Relaxed point defects in Sr2Mo3O8 (R3m)

Each is one defect in a periodic cell, named by the atoms that it adds and removes. Nearby atoms may have rearranged, and its site needn't be the most stable one. Unless it was free, the lattice is the bulk crystal's, which may come from another functional.

O in place of one Mo atom (Mo17O49Sr12, charge +3, atomic moments summing to 0.9 μB), loosely relaxed in r2SCAN:
78
Lattice="-2.9271 -8.4499 5.8403 -8.7814 1.69 5.8403 -8.7814 -1.69 -5.8403" pbc="T T T"
Sr -8.902 -1.797 -3.126
O -10.406 -5.672 -1.262
O -13.312 -0.909 -1.253
O -4.341 -0.893 -1.26
O -8.812 -3.283 -1.158
O -7.399 -0.954 -1.206
O -10.123 -0.85 -1.189
O -5.844 -3.412 -1.004
O -11.795 -3.315 -1.042
Mo -11.637 -4.99 -0.202
Mo -15.979 -2.452 -0.012
Mo -7.469 -2.471 0.04
Mo -13.407 -2.38 0.034
Mo -4.23 -2.425 -0.01
Mo -14.709 -0.212 -0.044
Mo -8.721 -0.183 0.048
Mo -3.003 -0.23 0.015
Mo -10.066 -2.349 0.065
Mo -12.859 -7.785 0.16
O -16.166 -4.169 1.047
O -4.44 -4.217 1.047
O -13.067 -4.001 1.025
O -13.343 -9.299 1.144
O -14.558 -6.954 1.057
O -8.592 -6.788 1.096
O -12.023 -6.354 1.126
O -10.381 -4.155 1.052
O -7.149 -4.226 1.051
O -5.847 -1.883 1.081
O -17.586 -1.838 1.054
O -11.693 -1.736 1.054
O -10.244 -9.593 1.156
O -10.959 -8.282 1.262
O -14.711 -1.673 1.449
O -8.76 -1.682 1.507
O -2.978 -1.708 1.468
Sr -14.521 -5.084 2.527
Sr -8.765 -4.975 2.633
Sr -5.856 -0.048 2.586
Sr -11.742 0.097 2.574
Sr -2.836 -5.061 2.658
Sr -8.939 -8.427 2.973
Sr -17.435 -3.393 3.026
Sr -11.668 -3.309 3.016
Sr -14.708 -8.368 3.128
Sr -5.767 -3.424 3.077
O -13.218 -4.27 4.523
O -7.259 0.75 4.544
O -8.704 -6.629 4.592
O -3.145 -6.601 4.609
O -15.923 -4.346 4.61
O -10.117 -4.28 4.628
O -7.381 -4.264 4.603
O -5.872 -1.574 4.609
O -11.71 -1.549 4.584
O -10.367 0.801 4.64
O -17.38 -6.812 4.71
O -4.213 -4.263 4.742
O -11.637 -6.751 4.817
O -14.528 -6.575 4.758
O -8.803 -1.701 4.842
O -5.739 -6.731 4.922
Mo -16.303 -5.86 5.8
Mo -13.131 -5.838 5.789
Mo -9.962 -5.824 5.848
Mo -14.511 -3.504 5.827
Mo -7.404 -5.799 5.869
Mo -8.752 -3.565 5.862
Mo -10.421 -0.766 5.856
O -16.294 -7.529 6.85
O -12.995 -7.534 6.903
O -10.315 -7.514 6.915
O -7.205 -7.544 6.918
O -11.705 -5.171 6.894
O -10.106 -2.479 6.921
O -14.642 -5.239 6.997
O -8.711 -5.069 7.322
Sr -11.719 -6.752 8.886

O in place of one Mo atom (Mo17O49Sr12, charge -1, atomic moments summing to 2.7 μB), loosely relaxed in r2SCAN:
78
Lattice="-2.9271 -8.4499 5.8403 -8.7814 1.69 5.8403 -8.7814 -1.69 -5.8403" pbc="T T T"
Sr -8.834 -1.484 -3.264
O -10.288 -5.666 -1.362
O -8.78 -3.13 -1.28
O -4.382 -1.086 -1.329
O -10.096 -0.72 -1.26
O -13.259 -1.029 -1.217
O -7.344 -0.853 -1.238
O -5.882 -3.46 -1.028
O -11.639 -3.294 -1.015
O -12.917 -5.935 -0.904
Mo -11.403 -5.107 -0.096
Mo -4.243 -2.59 -0.022
Mo -15.916 -2.456 -0.015
Mo -13.313 -2.512 0.007
Mo -7.457 -2.413 -0.003
Mo -10.035 -2.242 -0.014
Mo -3.099 -0.344 -0.016
Mo -14.691 -0.097 0.016
Mo -8.699 -0.097 0.005
Mo -13.141 -7.852 0.161
O -14.849 -6.94 0.983
O -16.126 -4.185 1.037
O -7.213 -4.209 1.042
O -10.209 -3.86 1.015
O -17.54 -1.77 1.023
O -11.705 -1.731 1.032
O -10.018 -9.427 1.082
O -8.483 -6.896 1.082
O -4.467 -4.271 1.088
O -12.979 -4.108 1.05
O -5.841 -1.92 1.078
O -10.971 -6.049 1.284
O -3.014 -1.818 1.448
O -14.557 -1.697 1.416
O -8.721 -1.58 1.458
O -12.67 -7.508 1.91
Sr -14.469 -5.223 2.545
Sr -8.868 -5.078 2.54
Sr -5.914 -0.108 2.607
Sr -11.66 0.009 2.579
Sr -2.812 -5.049 2.732
Sr -8.755 -8.446 2.95
Sr -14.762 -8.432 3.047
Sr -11.67 -3.363 2.967
Sr -17.366 -3.256 2.981
Sr -5.762 -3.538 3.094
O -8.889 -6.645 4.536
O -15.931 -4.366 4.499
O -7.458 -4.329 4.54
O -13.214 -4.269 4.574
O -10.156 -4.224 4.607
O -11.668 -1.657 4.579
O -5.845 -1.652 4.584
O -10.411 0.735 4.605
O -7.209 0.762 4.551
O -17.242 -6.953 4.702
O -14.472 -6.674 4.682
O -5.962 -6.859 4.841
O -11.654 -6.677 4.828
O -3.151 -6.648 4.77
O -8.763 -1.69 4.833
Mo -16.024 -5.857 5.837
Mo -7.565 -5.881 5.816
Mo -13.221 -5.786 5.84
Mo -10.087 -5.769 5.843
Mo -14.637 -3.624 5.823
Mo -8.756 -3.569 5.835
Mo -10.417 -0.803 5.851
O -4.72 -7.885 6.897
O -16.136 -7.608 6.861
O -7.363 -7.64 6.852
O -12.987 -7.494 6.937
O -10.323 -7.474 6.939
O -11.681 -5.13 6.957
O -10.077 -2.47 6.956
O -14.581 -5.185 7.254
O -8.78 -5.062 7.289
Sr -11.719 -6.693 8.945

Sr in place of one O atom (Mo18O47Sr13, charge +2), loosely relaxed in r2SCAN:
78
Lattice="-2.9271 -8.4499 5.8403 -8.7814 1.69 5.8403 -8.7814 -1.69 -5.8403" pbc="T T T"
Sr -8.805 -1.657 -3.219
O -10.297 -5.981 -1.185
O -8.819 -3.234 -1.22
O -13.254 -0.939 -1.239
O -10.147 -0.892 -1.226
O -7.45 -0.904 -1.218
O -4.321 -0.886 -1.22
O -11.759 -3.439 -1.024
O -5.838 -3.399 -1
Mo -10.381 -7.542 0.031
Mo -13.374 -2.517 -0.038
Mo -7.499 -2.451 -0.007
Mo -15.961 -2.407 0.049
Mo -10.137 -2.415 0.032
Mo -4.265 -2.42 0.032
Mo -14.639 -0.202 -0.015
Mo -8.805 -0.165 0.041
Mo -2.953 -0.14 0.005
Mo -12.974 -7.519 0.054
Mo -11.662 -5.271 0.058
O -14.629 -6.831 1.032
O -4.454 -4.185 1.038
O -10.136 -9.284 1.052
O -13.296 -9.22 1.073
O -8.762 -6.964 1.078
O -13.099 -4.19 1.051
O -16.229 -4.149 1.051
O -10.358 -4.093 1.147
O -17.579 -1.778 1.098
O -11.754 -1.831 1.053
O -7.243 -4.103 1.194
O -5.925 -1.842 1.179
O -14.628 -1.719 1.444
O -11.657 -6.79 1.519
O -3.005 -1.615 1.503
Sr -8.858 -5.258 2.585
Sr -14.691 -5.06 2.612
Sr -2.837 -5.103 2.63
Sr -11.752 0.014 2.592
Sr -5.709 0.122 2.559
Sr -8.1 -2.089 2.929
Sr -8.813 -8.513 3.036
Sr -14.606 -8.405 3.04
Sr -5.581 -3.565 3.045
Sr -11.844 -3.382 3.049
Sr -17.551 -3.341 3.059
O -7.493 -4.17 4.507
O -5.973 -1.591 4.51
O -14.626 -6.63 4.612
O -8.773 -6.648 4.624
O -2.904 -6.641 4.631
O -13.326 -4.272 4.621
O -10.168 -4.254 4.589
O -11.725 -1.543 4.642
O -10.373 0.795 4.624
O -7.23 0.766 4.556
O -16.027 -4.282 4.654
O -4.192 -4.309 4.651
O -17.543 -6.786 4.825
O -11.706 -6.687 4.821
O -5.827 -6.705 4.818
O -8.906 -1.62 4.914
Mo -10.098 -5.801 5.835
Mo -7.449 -5.746 5.806
Mo -15.928 -5.846 5.862
Mo -13.337 -5.796 5.866
Mo -14.657 -3.57 5.887
Mo -8.832 -3.558 5.899
Mo -10.481 -0.693 5.927
O -16.216 -7.584 6.888
O -10.386 -7.556 6.946
O -13.059 -7.541 6.926
O -7.192 -7.444 6.863
O -11.702 -5.179 6.901
O -10.151 -2.442 6.962
O -14.635 -5.081 7.338
O -8.765 -5.059 7.296
Sr -11.748 -6.679 8.886

Sr in place of one O atom (Mo18O47Sr13, charge +4), loosely relaxed in r2SCAN:
78
Lattice="-2.9271 -8.4499 5.8403 -8.7814 1.69 5.8403 -8.7814 -1.69 -5.8403" pbc="T T T"
Sr -8.822 -1.676 -3.205
O -13.446 -1.041 -1.31
O -4.147 -0.91 -1.321
O -10.242 -6.033 -1.153
O -8.817 -3.2 -1.23
O -10.285 -0.83 -1.163
O -7.509 -0.82 -1.227
O -11.724 -3.421 -0.967
O -5.838 -3.223 -1.023
Mo -14.963 -0.397 -0.098
Mo -12.971 -7.519 0.039
Mo -11.639 -5.294 0.039
Mo -13.456 -2.614 -0.023
Mo -10.094 -2.467 0.034
Mo -7.507 -2.373 0.028
Mo -4.222 -2.359 0.041
Mo -2.879 -0.171 0.022
Mo -8.803 -0.139 0.047
Mo -10.361 -7.539 0.106
O -14.618 -6.869 1.033
O -7.234 -4.09 1.014
O -5.868 -1.794 1.047
O -13.268 -9.213 1.098
O -16.277 -4.24 1.099
O -13.047 -4.2 1.057
O -10.32 -4.155 1.08
O -4.463 -4.082 1.086
O -17.569 -1.836 1.075
O -11.801 -1.83 1.097
O -10.012 -9.335 1.167
O -8.649 -6.973 1.176
O -5.873 -6.498 1.411
O -14.804 -1.83 1.399
O -11.656 -6.78 1.514
O -8.817 -1.663 1.494
O -2.942 -1.62 1.518
Sr -5.913 -0.06 2.55
Sr -8.748 -5.069 2.628
Sr -14.624 -5.012 2.561
Sr -2.921 -5.04 2.663
Sr -14.718 -8.426 2.854
Sr -11.369 -0.215 2.928
Sr -5.854 -3.484 3.025
Sr -11.66 -3.423 3.02
Sr -17.62 -3.313 3.017
Sr -8.767 -8.501 3.165
O -14.636 -6.428 4.548
O -15.939 -4.021 4.522
O -7.407 0.583 4.531
O -8.799 -6.661 4.606
O -10.174 -4.328 4.623
O -7.459 -4.286 4.624
O -4.219 -4.299 4.638
O -13.234 -4.144 4.566
O -5.932 -1.719 4.567
O -2.832 -6.672 4.69
O -11.703 -1.639 4.727
O -10.235 0.758 4.707
O -5.782 -6.746 4.838
O -11.765 -6.702 4.883
O -8.887 -1.785 4.862
O -17.31 -6.913 5.1
Mo -15.942 -5.43 5.746
Mo -7.478 -5.831 5.837
Mo -13.29 -5.605 5.843
Mo -14.558 -3.343 5.819
Mo -7.277 -0.951 5.829
Sr -15.001 -8.25 5.914
Mo -10.083 -5.849 5.857
Mo -8.848 -3.632 5.882
Mo -10.421 -0.787 5.952
O -7.227 -7.564 6.855
O -10.432 -7.525 6.949
O -11.739 -5.119 6.914
O -13.148 -7.436 6.971
O -10.157 -2.499 6.979
O -8.781 -5.146 7.324
Sr -11.747 -6.65 8.856

Sr in place of one O atom (Mo18O47Sr13, charge -2, atomic moments summing to 1.8 μB), loosely relaxed in r2SCAN:
78
Lattice="-2.9271 -8.4499 5.8403 -8.7814 1.69 5.8403 -8.7814 -1.69 -5.8403" pbc="T T T"
Sr -8.781 -1.719 -3.228
O -13.387 -0.979 -1.409
O -8.749 -3.267 -1.259
O -10.121 -0.938 -1.339
O -7.423 -0.909 -1.276
O -10.347 -5.985 -1.219
O -4.286 -0.893 -1.234
O -5.821 -3.328 -1.003
O -11.709 -3.381 -0.916
Mo -13 -7.493 0.018
Mo -15.966 -2.471 0.014
Mo -7.471 -2.429 0.014
Mo -4.227 -2.427 0.047
Mo -8.746 -0.205 0.046
Mo -2.922 -0.182 0.026
Mo -10.416 -7.518 0.079
Mo -11.713 -5.258 0.062
Mo -13.451 -2.484 0.059
Mo -10.027 -2.487 0.055
Mo -14.764 -0.265 0.051
O -14.661 -6.857 1.047
O -13.281 -9.234 1.073
O -10.134 -9.234 1.138
O -16.271 -4.197 1.086
O -13.066 -4.207 1.106
O -10.315 -4.203 1.117
O -7.207 -4.126 1.088
O -4.477 -4.122 1.1
O -17.615 -1.837 1.097
O -5.835 -1.812 1.07
O -8.769 -6.894 1.161
O -11.698 -1.867 1.231
O -11.74 -6.772 1.522
O -5.881 -6.615 1.504
O -14.757 -1.75 1.52
O -8.72 -1.71 1.504
O -2.929 -1.662 1.511
Sr -8.749 -5.054 2.632
Sr -14.662 -5.003 2.593
Sr -5.903 -0.041 2.587
Sr -2.941 -5.051 2.654
Sr -14.677 -8.425 2.848
Sr -11.677 -0.024 2.828
Sr -17.608 -3.385 3.045
Sr -11.699 -3.435 3.038
Sr -5.852 -3.387 3.041
Sr -8.797 -8.451 3.071
O -14.644 -6.503 4.478
O -15.972 -4.175 4.537
O -5.912 -1.602 4.546
O -7.27 0.696 4.505
O -8.802 -6.631 4.588
O -2.923 -6.624 4.611
O -10.148 -4.29 4.607
O -7.434 -4.274 4.603
O -4.278 -4.276 4.603
O -13.28 -4.216 4.582
O -11.707 -1.59 4.637
O -10.325 0.776 4.63
O -5.85 -6.762 4.828
O -17.562 -6.756 4.948
O -11.738 -6.737 4.909
O -8.834 -1.718 4.851
Sr -14.749 -8.409 5.775
Mo -7.497 -5.818 5.838
Mo -14.631 -3.5 5.849
Mo -10.102 -5.82 5.878
Mo -15.964 -5.671 5.89
Mo -13.354 -5.701 5.899
Mo -8.802 -3.572 5.872
Mo -10.408 -0.764 5.901
O -10.333 -7.513 6.921
O -7.242 -7.548 6.883
O -11.683 -5.134 6.945
O -10.182 -2.494 6.937
O -13.044 -7.491 7.069
O -8.771 -5.087 7.324
Sr -11.673 -6.708 8.888

Sr in place of one O atom (Mo18O47Sr13, charge -4), loosely relaxed in r2SCAN:
78
Lattice="-2.9271 -8.4499 5.8403 -8.7814 1.69 5.8403 -8.7814 -1.69 -5.8403" pbc="T T T"
Sr -8.821 -1.694 -3.188
O -13.357 -0.977 -1.445
O -8.735 -3.273 -1.32
O -7.398 -0.949 -1.333
O -10.326 -6.007 -1.229
O -4.285 -0.911 -1.222
O -5.772 -3.381 -0.999
O -11.65 -3.357 -0.923
Mo -12.98 -7.495 -0.013
Mo -15.932 -2.455 0.015
Mo -13.395 -2.485 0.04
Mo -7.447 -2.468 -0.001
Mo -8.721 -0.285 0.042
Mo -2.922 -0.194 0.021
Mo -10.392 -7.546 0.065
Mo -11.675 -5.266 0.065
Mo -9.974 -2.45 0.05
Mo -4.206 -2.456 0.052
Mo -14.681 -0.26 0.051
O -14.648 -6.829 1.005
O -10.188 -9.258 1.118
O -13.301 -9.218 1.082
O -8.809 -6.879 1.124
O -16.257 -4.191 1.068
O -13.054 -4.229 1.074
O -7.169 -4.156 1.113
O -4.435 -4.141 1.107
O -17.587 -1.819 1.116
O -5.792 -1.833 1.07
O -10.349 -4.316 1.162
O -11.706 -1.863 1.243
O -11.741 -6.795 1.5
O -14.685 -1.766 1.508
O -8.687 -1.738 1.512
O -2.918 -1.659 1.521
Sr -8.729 -5.072 2.614
Sr -2.903 -5.069 2.64
Sr -14.648 -4.968 2.577
Sr -5.898 -0.078 2.587
Sr -14.742 -8.365 2.774
Sr -11.675 -0.028 2.803
Sr -8.796 -8.46 3.022
Sr -11.696 -3.437 3.034
Sr -5.824 -3.392 3.02
Sr -17.56 -3.397 3.063
O -14.62 -6.528 4.379
O -13.282 -4.254 4.535
O -15.963 -4.243 4.546
O -5.9 -1.604 4.53
O -7.233 0.729 4.538
O -8.783 -6.633 4.578
O -2.915 -6.643 4.59
O -10.131 -4.285 4.591
O -7.42 -4.257 4.571
O -4.252 -4.283 4.567
O -11.666 -1.6 4.65
O -10.308 0.798 4.643
O -5.849 -6.766 4.811
O -8.817 -1.688 4.847
O -17.549 -6.781 4.921
O -11.705 -6.798 4.922
Sr -14.573 -8.475 5.62
Mo -7.492 -5.795 5.81
Mo -8.782 -3.565 5.849
Mo -15.897 -5.759 5.888
Mo -13.344 -5.754 5.89
Mo -10.081 -5.837 5.896
Mo -14.614 -3.568 5.867
Mo -10.385 -0.743 5.907
O -7.25 -7.545 6.863
O -11.647 -5.142 6.943
O -10.151 -2.48 6.938
O -10.234 -7.44 6.974
O -16.199 -7.57 7.067
O -13.015 -7.53 7.102
O -8.731 -5.055 7.314
O -14.62 -5.011 7.357
Sr -11.65 -6.737 8.868

Sr in place of one O atom (Mo18O47Sr13, charge +1, atomic moments summing to 0.9 μB), loosely relaxed in r2SCAN:
78
Lattice="-2.9271 -8.4499 5.8403 -8.7814 1.69 5.8403 -8.7814 -1.69 -5.8403" pbc="T T T"
Sr -8.805 -1.658 -3.202
O -13.268 -0.943 -1.252
O -10.297 -5.98 -1.178
O -8.848 -3.241 -1.195
O -10.163 -0.881 -1.238
O -7.46 -0.856 -1.207
O -4.302 -0.901 -1.222
O -11.792 -3.455 -1.011
O -5.782 -3.414 -0.987
Mo -7.476 -2.439 -0.058
Mo -10.389 -7.542 0.04
Mo -13.394 -2.516 -0.036
Mo -15.967 -2.411 0.021
Mo -4.238 -2.431 0.047
Mo -14.642 -0.21 -0.013
Mo -2.941 -0.159 0.013
Mo -12.969 -7.522 0.064
Mo -11.667 -5.272 0.07
Mo -10.157 -2.373 0.059
Mo -8.855 -0.16 0.062
O -14.627 -6.84 1.041
O -16.227 -4.147 1.049
O -10.137 -9.284 1.062
O -13.29 -9.225 1.084
O -8.765 -6.973 1.086
O -13.112 -4.204 1.054
O -4.43 -4.194 1.053
O -17.571 -1.778 1.096
O -11.83 -1.833 1.054
O -10.368 -4.094 1.157
O -7.211 -4.124 1.207
O -5.877 -1.848 1.18
O -14.652 -1.722 1.444
O -11.657 -6.795 1.535
O -2.967 -1.631 1.51
Sr -8.846 -5.263 2.585
Sr -14.698 -5.058 2.616
Sr -2.82 -5.096 2.636
Sr -11.716 -0.012 2.586
Sr -5.745 0.114 2.553
Sr -8.157 -2.138 2.804
Sr -8.797 -8.531 3.045
Sr -14.625 -8.406 3.035
Sr -11.837 -3.377 3.047
Sr -5.573 -3.534 3.051
Sr -17.554 -3.327 3.063
O -7.466 -4.197 4.512
O -5.984 -1.591 4.498
O -8.775 -6.657 4.619
O -14.629 -6.623 4.606
O -2.902 -6.644 4.633
O -13.333 -4.255 4.616
O -10.149 -4.247 4.568
O -11.705 -1.553 4.64
O -10.359 0.797 4.625
O -7.236 0.782 4.556
O -16.03 -4.274 4.656
O -4.193 -4.32 4.655
O -17.549 -6.784 4.831
O -5.823 -6.716 4.833
O -11.717 -6.649 4.829
O -8.88 -1.629 4.877
Mo -10.098 -5.797 5.837
Mo -7.458 -5.757 5.811
Mo -15.927 -5.843 5.865
Mo -13.343 -5.779 5.865
Mo -14.66 -3.564 5.902
Mo -8.816 -3.561 5.876
Mo -10.455 -0.703 5.911
O -16.21 -7.592 6.886
O -13.088 -7.476 6.936
O -10.389 -7.518 6.938
O -7.192 -7.462 6.869
O -11.701 -5.152 6.897
O -10.134 -2.447 6.952
O -14.645 -5.08 7.345
O -8.762 -5.055 7.298
Sr -11.752 -6.684 8.876

Sr in place of one O atom (Mo18O47Sr13, charge +3, atomic moments summing to 0.8 μB), loosely relaxed in r2SCAN:
78
Lattice="-2.9271 -8.4499 5.8403 -8.7814 1.69 5.8403 -8.7814 -1.69 -5.8403" pbc="T T T"
Sr -8.839 -1.689 -3.202
O -13.435 -1.063 -1.342
O -4.149 -0.907 -1.324
O -8.823 -3.204 -1.228
O -10.289 -0.83 -1.169
O -7.518 -0.821 -1.229
O -10.241 -6.038 -1.15
O -11.722 -3.428 -0.969
O -5.839 -3.222 -1.032
Mo -14.952 -0.393 -0.06
Mo -12.972 -7.52 0.037
Mo -11.644 -5.289 0.039
Mo -13.468 -2.601 -0.021
Mo -10.108 -2.462 0.031
Mo -7.511 -2.375 0.023
Mo -4.225 -2.363 0.035
Mo -2.879 -0.17 0.019
Mo -8.816 -0.132 0.043
Mo -10.362 -7.54 0.122
O -14.622 -6.869 1.028
O -7.234 -4.082 1.019
O -5.869 -1.789 1.038
O -13.273 -9.214 1.1
O -16.279 -4.246 1.1
O -13.035 -4.208 1.061
O -10.317 -4.153 1.081
O -4.457 -4.072 1.088
O -17.573 -1.843 1.079
O -11.798 -1.816 1.092
O -10.05 -9.32 1.19
O -8.67 -6.966 1.21
O -5.858 -6.489 1.435
O -14.796 -1.834 1.42
O -11.669 -6.778 1.516
O -8.828 -1.658 1.488
O -2.941 -1.622 1.511
Sr -8.75 -5.06 2.632
Sr -14.618 -5.008 2.564
Sr -5.913 -0.064 2.554
Sr -2.92 -5.044 2.664
Sr -14.722 -8.42 2.856
Sr -11.381 -0.201 2.911
Sr -5.85 -3.48 3.02
Sr -11.66 -3.416 3.016
Sr -17.606 -3.328 3.026
Sr -8.78 -8.506 3.166
O -14.608 -6.421 4.527
O -15.915 -4.048 4.498
O -7.376 0.575 4.51
O -8.801 -6.661 4.602
O -10.172 -4.326 4.621
O -7.456 -4.288 4.62
O -4.221 -4.304 4.634
O -13.225 -4.137 4.567
O -5.937 -1.723 4.56
O -2.83 -6.674 4.694
O -11.699 -1.631 4.716
O -10.237 0.759 4.7
O -5.783 -6.749 4.831
O -11.761 -6.698 4.883
O -8.884 -1.786 4.854
O -17.307 -6.917 5.141
Mo -7.478 -5.835 5.832
Mo -13.3 -5.601 5.849
Mo -15.93 -5.437 5.793
Mo -14.555 -3.351 5.811
Mo -7.261 -0.948 5.824
Sr -15.052 -8.22 5.886
Mo -10.09 -5.849 5.857
Mo -8.842 -3.627 5.88
Mo -10.413 -0.787 5.947
O -7.229 -7.566 6.853
O -10.424 -7.53 6.941
O -11.717 -5.126 6.927
O -13.15 -7.444 6.966
O -10.16 -2.5 6.976
O -8.777 -5.145 7.319
Sr -11.727 -6.665 8.861

Sr in place of one O atom (Mo18O47Sr13, charge -1, atomic moments summing to 2.7 μB), loosely relaxed in r2SCAN:
78
Lattice="-2.9271 -8.4499 5.8403 -8.7814 1.69 5.8403 -8.7814 -1.69 -5.8403" pbc="T T T"
Sr -8.776 -1.716 -3.224
O -13.391 -0.976 -1.367
O -8.749 -3.263 -1.256
O -10.119 -0.935 -1.337
O -7.422 -0.906 -1.268
O -10.343 -5.98 -1.21
O -4.28 -0.892 -1.227
O -5.821 -3.323 -1
O -11.713 -3.384 -0.931
Mo -13.002 -7.494 0.017
Mo -15.993 -2.49 -0.002
Mo -13.437 -2.5 0.044
Mo -10.029 -2.484 0.049
Mo -7.472 -2.43 0.018
Mo -14.782 -0.249 0.037
Mo -2.917 -0.184 0.03
Mo -10.409 -7.508 0.072
Mo -11.709 -5.257 0.054
Mo -4.23 -2.426 0.053
Mo -8.744 -0.204 0.051
O -14.654 -6.856 1.042
O -13.275 -9.232 1.072
O -10.109 -9.244 1.144
O -16.267 -4.19 1.078
O -13.075 -4.202 1.098
O -10.329 -4.204 1.107
O -7.21 -4.128 1.087
O -4.476 -4.124 1.098
O -17.605 -1.833 1.08
O -5.834 -1.811 1.079
O -8.77 -6.899 1.153
O -11.724 -1.868 1.207
O -11.735 -6.764 1.513
O -14.766 -1.754 1.489
O -8.729 -1.713 1.504
O -2.926 -1.664 1.514
Sr -8.757 -5.057 2.628
Sr -14.664 -5.006 2.594
Sr -5.896 -0.042 2.597
Sr -2.935 -5.048 2.653
Sr -14.665 -8.421 2.846
Sr -11.676 -0.032 2.833
Sr -17.602 -3.378 3.043
Sr -11.7 -3.434 3.04
Sr -5.854 -3.401 3.032
Sr -8.792 -8.449 3.081
O -14.638 -6.498 4.476
O -15.973 -4.178 4.538
O -7.281 0.697 4.526
O -8.802 -6.633 4.597
O -2.914 -6.63 4.626
O -10.152 -4.296 4.611
O -7.437 -4.275 4.604
O -4.278 -4.274 4.61
O -13.28 -4.212 4.584
O -11.714 -1.592 4.641
O -5.912 -1.625 4.578
O -10.325 0.776 4.632
O -5.847 -6.762 4.832
O -8.843 -1.725 4.843
O -17.573 -6.752 4.93
O -11.731 -6.737 4.914
Sr -14.729 -8.391 5.78
Mo -7.497 -5.815 5.84
Mo -14.631 -3.494 5.848
Mo -10.1 -5.824 5.885
Mo -15.965 -5.67 5.88
Mo -13.347 -5.695 5.895
Mo -8.807 -3.583 5.868
Mo -10.418 -0.767 5.898
O -10.33 -7.515 6.933
O -7.234 -7.549 6.89
O -11.685 -5.13 6.945
O -10.173 -2.49 6.935
O -13.045 -7.486 7.071
O -8.77 -5.085 7.327
O -14.667 -4.928 7.337
Sr -11.681 -6.702 8.88

Sr in place of one O atom (Mo18O47Sr13, charge -3, atomic moments summing to 0.9 μB), loosely relaxed in r2SCAN:
78
Lattice="-2.9271 -8.4499 5.8403 -8.7814 1.69 5.8403 -8.7814 -1.69 -5.8403" pbc="T T T"
Sr -8.788 -1.722 -3.219
O -13.384 -0.976 -1.404
O -8.758 -3.265 -1.257
O -10.127 -0.928 -1.334
O -7.424 -0.911 -1.276
O -10.349 -5.987 -1.227
O -4.29 -0.892 -1.236
O -5.821 -3.33 -0.994
O -11.714 -3.38 -0.921
Mo -12.991 -7.498 0.018
Mo -15.967 -2.474 0.009
Mo -7.474 -2.435 0.019
Mo -2.922 -0.186 0.027
Mo -10.405 -7.512 0.087
Mo -11.711 -5.262 0.059
Mo -13.452 -2.478 0.057
Mo -10.04 -2.477 0.056
Mo -4.228 -2.431 0.052
Mo -14.768 -0.275 0.062
Mo -8.748 -0.204 0.052
O -14.657 -6.859 1.036
O -13.276 -9.233 1.078
O -16.278 -4.198 1.079
O -13.061 -4.205 1.096
O -10.321 -4.203 1.115
O -7.212 -4.111 1.1
O -4.471 -4.11 1.11
O -17.614 -1.838 1.101
O -5.837 -1.803 1.073
O -10.135 -9.24 1.151
O -8.786 -6.886 1.164
O -11.705 -1.859 1.229
O -11.739 -6.767 1.525
O -5.879 -6.615 1.533
O -14.764 -1.762 1.523
O -8.729 -1.714 1.507
O -2.93 -1.661 1.518
Sr -8.75 -5.05 2.627
Sr -2.943 -5.057 2.649
Sr -14.663 -5.003 2.575
Sr -5.891 -0.038 2.588
Sr -14.674 -8.411 2.848
Sr -11.681 -0.024 2.825
Sr -11.708 -3.434 3.044
Sr -5.85 -3.386 3.033
Sr -8.803 -8.446 3.077
Sr -17.598 -3.391 3.053
O -14.641 -6.499 4.435
O -15.959 -4.192 4.5
O -13.297 -4.229 4.54
O -5.909 -1.602 4.536
O -7.264 0.696 4.496
O -8.805 -6.627 4.582
O -2.913 -6.628 4.61
O -10.148 -4.291 4.6
O -7.432 -4.273 4.597
O -4.277 -4.282 4.599
O -11.704 -1.587 4.632
O -10.325 0.775 4.625
O -5.846 -6.766 4.826
O -8.838 -1.716 4.848
O -11.739 -6.74 4.921
O -17.557 -6.763 4.97
Sr -14.758 -8.373 5.773
Mo -7.498 -5.819 5.834
Mo -10.109 -5.818 5.883
Mo -15.934 -5.658 5.903
Mo -13.38 -5.695 5.907
Mo -8.803 -3.574 5.867
Mo -14.627 -3.524 5.858
Mo -10.412 -0.761 5.904
O -10.32 -7.519 6.925
O -7.238 -7.543 6.885
O -10.183 -2.497 6.938
O -11.666 -5.141 6.953
O -13.028 -7.516 7.086
O -8.769 -5.085 7.325
Sr -11.67 -6.711 8.885
